Relaxed structures: In0.5625Ga0.4375As/In0.875Al0.125As on In0.625Al0.375As(001)

Each layer is strained to the substrate's lattice, and an alloy is one quasirandom cell.

A superlattice of the two layers (Al3As48Ga11In34), relaxed in r2SCAN:
96
Lattice="8.3835 0 0 0 8.3835 0 0 0 36.0165" pbc="T T T"
In 8.372 4.202 0.726
In 8.367 8.369 0.748
Ga 4.21 4.209 0.762
In 4.208 8.376 0.796
As 6.207 4.187 2.229
As 2.184 4.271 2.165
As 2.083 8.293 2.317
As 6.299 0.01 2.382
Ga 6.276 6.236 3.649
In 2.106 2.145 3.706
Ga 6.274 2.153 3.676
Ga 2.11 6.227 3.65
As 4.196 6.194 5.018
As 8.38 6.179 4.998
As 4.307 2.188 5.143
As 8.267 2.197 5.123
Ga 4.228 4.231 6.515
Ga 8.346 4.228 6.509
In 4.23 8.343 6.533
In 8.338 8.341 6.532
As 2.094 4.197 7.816
As 6.289 4.299 7.935
As 2.101 0.007 8.023
As 6.273 8.278 8.145
In 2.114 2.166 9.49
In 6.274 2.157 9.497
In 2.112 6.23 9.483
Ga 6.276 6.227 9.486
As 8.276 6.267 10.902
As 0.003 2.099 11.028
As 4.302 6.167 10.968
As 4.193 2.213 11.093
Ga 4.234 4.231 12.504
In 8.344 4.227 12.521
In 4.23 8.342 12.466
In 8.334 8.332 12.524
As 2.199 4.308 13.898
As 6.185 4.197 14.028
As 2.118 8.261 14.002
As 6.25 8.381 14.133
In 2.137 2.126 15.371
Ga 6.234 2.132 15.433
Ga 2.141 6.248 15.405
Ga 6.239 6.254 15.436
As 0.007 6.257 16.704
As 8.294 2.117 16.767
As 4.269 2.194 16.916
As 4.181 6.189 16.853
Al 4.203 4.203 18.344
In 8.372 4.205 18.331
In 4.199 8.368 18.34
In 8.37 8.363 18.275
As 2.192 4.179 19.782
As 6.19 4.21 19.797
As 2.075 0.015 19.858
As 6.305 8.372 19.872
In 2.107 2.115 21.424
In 6.277 2.116 21.384
In 2.106 6.272 21.375
In 6.276 6.272 21.407
As 0.005 6.278 22.94
As 4.214 2.096 22.989
As 8.362 2.106 22.972
As 4.184 6.291 22.958
In 4.216 4.21 24.53
In 8.359 4.209 24.528
In 4.214 8.368 24.536
In 8.359 8.366 24.533
As 2.094 4.192 26.044
As 2.103 0.002 26.066
As 6.289 4.296 26.138
As 6.276 8.281 26.16
In 2.116 2.11 27.608
In 6.274 2.108 27.602
In 2.113 6.276 27.612
Al 6.274 6.274 27.608
As 8.283 6.298 29.037
As 0.003 2.084 29.129
As 4.296 6.19 29.105
As 4.195 2.195 29.196
Al 4.212 4.212 30.604
In 8.37 4.215 30.626
In 4.21 8.363 30.608
In 8.367 8.359 30.665
As 2.209 4.218 32.049
As 6.18 4.186 32.08
As 6.261 0.01 32.213
As 2.125 8.368 32.18
In 2.148 2.14 33.676
In 6.241 2.14 33.725
In 6.243 6.249 33.688
In 2.151 6.251 33.712
As 0.016 2.099 35.202
As 8.374 6.282 35.183
As 4.214 6.198 35.336
As 4.181 2.195 35.354
